Relaxed structures: Fm-3m Cs2ZrCl6(111) on R-3m RbLaO2(0001)

1 cell of Cs2ZrCl6(111) on 4 of RbLaO2(0001), with [01-1] along [1-210]; the film is strained by +2.1% and +2.1% in the plane and −0.8% along its normal. The learned potential PET-MAD placed the film on the substrate, for up to three pairs of terminations. DFT then relaxed up to 6 Å on each side of the interface, with the rest of the substrate held and the rest of the film rigid, and the same atoms of each slab alone.

The interface (24 Cl, 8 Cs, 12 La, 24 O, 12 Rb and 4 Zr atoms), relaxed in r2SCAN+rVV10:
84
Lattice="-7.4447 0 0 3.7224 -6.4473 0 0 0 56" pbc="T T F"
Rb -2.057 -3.338 6.822
Rb -3.918 -0.114 6.822
O -0.117 -4.365 8.591
O -1.978 -1.141 8.591
O -3.67 -4.267 8.782
O -5.531 -1.044 8.782
La 1.859 -5.37 9.716
La -0.002 -2.147 9.716
La -1.881 -5.38 9.949
La -3.742 -2.157 9.949
O 1.795 -3.263 11.009
O -0.067 -0.04 11.009
O 0.04 -6.423 11.091
O -1.821 -3.199 11.091
Rb -3.722 -4.298 13.062
Rb 0 -4.298 13.062
Rb -5.583 -1.075 13.062
Rb -1.861 -1.075 13.062
O -1.861 -5.373 15.116
O 1.861 -5.373 15.116
O -3.722 -2.149 15.116
O 0 -2.149 15.116
La -1.861 -3.224 16.307
La 1.861 -3.224 16.307
La -3.722 0 16.307
La 0 0 16.307
O -3.722 -4.298 17.499
O 0 -4.298 17.499
O -5.583 -1.075 17.499
O -1.861 -1.075 17.499
Rb -1.861 -5.373 19.552
Rb 1.861 -5.373 19.552
Rb -3.722 -2.149 19.552
Rb 0 -2.149 19.552
O -3.769 -0.029 21.539
O -3.677 -6.417 21.627
O -1.915 -3.257 21.56
O -5.532 -3.203 21.627
La 0.003 -4.305 22.687
La -1.863 -1.074 22.688
La -3.741 -4.312 22.944
La -5.608 -1.092 22.861
O -0.052 -2.183 23.82
O 1.758 -5.435 23.912
O -1.779 -5.306 24.017
O -3.62 -2.117 24.017
Rb -1.549 -3.053 25.807
Rb -3.785 -0.042 25.757
Cl -6.458 -1.595 28.339
Cs 2.701 -4.905 28.448
Cl -1.014 -4.968 28.582
Cl -2.936 -1.642 28.578
Zr -4.813 -0.647 29.936
Cl -2.896 -6.106 31.301
Cl -4.862 -2.707 31.299
Cl 0.644 -6.098 31.394
Cs -1.095 -2.8 31.433
Cl -2.882 -3.811 34.417
Cl 0.63 -3.846 34.416
Cl -1.093 -0.786 34.416
Cs -4.837 -0.667 34.38
Zr -1.115 -2.814 35.838
Cs 2.606 -4.966 37.297
Cl -1.137 -4.841 37.262
Cl -2.86 -1.779 37.261
Cl 0.652 -1.821 37.261
Cl -3.092 -5.995 40.325
Cl 0.841 -5.96 40.326
Cl -4.815 -2.935 40.325
Cs -1.114 -2.816 40.29
Zr 2.607 -4.963 41.748
Cl -3.07 -3.97 43.171
Cl 0.862 -3.928 43.171
Cs -4.838 -0.668 43.206
Cl -1.137 -0.543 43.171
Cs 2.6 -4.96 46.209
Cl -1.115 -5.103 46.271
Cl -3.111 -1.678 46.274
Cl 0.853 -1.662 46.27
Zr -4.848 -0.663 47.737
Cs -1.124 -2.808 49.002
Cl -2.895 -6.08 49.117
Cl 0.646 -6.1 49.124
Cl -4.86 -2.707 49.119

The strained slab of Fm-3m Cs2ZrCl6(111) alone (24 Cl, 8 Cs and 4 Zr atoms), relaxed in r2SCAN+rVV10:
36
Lattice="-7.4447 0 0 3.7224 -6.4473 0 0 0 34.56" pbc="T T F"
Cl -1.133 -5.061 6.962
Cl -3.089 -1.683 6.951
Cl 0.817 -1.681 6.959
Cs 2.597 -4.964 7.077
Zr -4.853 -0.662 8.339
Cl -2.867 -6.109 9.809
Cl 0.609 -6.111 9.806
Cl -4.854 -2.675 9.801
Cs -1.126 -2.813 9.867
Cl 0.618 -3.866 12.901
Cl -2.894 -3.831 12.902
Cl -1.105 -0.806 12.901
Cs -4.849 -0.687 12.866
Zr -1.127 -2.833 14.323
Cl -1.15 -4.861 15.747
Cl -2.873 -1.799 15.746
Cl 0.64 -1.841 15.746
Cs 2.594 -4.986 15.782
Cl -3.105 -6.015 18.81
Cl 0.828 -5.98 18.811
Cl -4.828 -2.955 18.81
Cs -1.127 -2.836 18.775
Zr 2.595 -4.982 20.233
Cl -3.082 -3.99 21.656
Cl 0.85 -3.948 21.656
Cs -4.85 -0.688 21.691
Cl -1.15 -0.563 21.656
Cs 2.588 -4.98 24.694
Cl -1.128 -5.122 24.756
Cl -3.123 -1.697 24.759
Cl 0.841 -1.682 24.755
Zr -4.861 -0.682 26.222
Cs -1.137 -2.828 27.487
Cl -2.907 -6.099 27.602
Cl 0.633 -6.12 27.609
Cl -4.872 -2.727 27.604
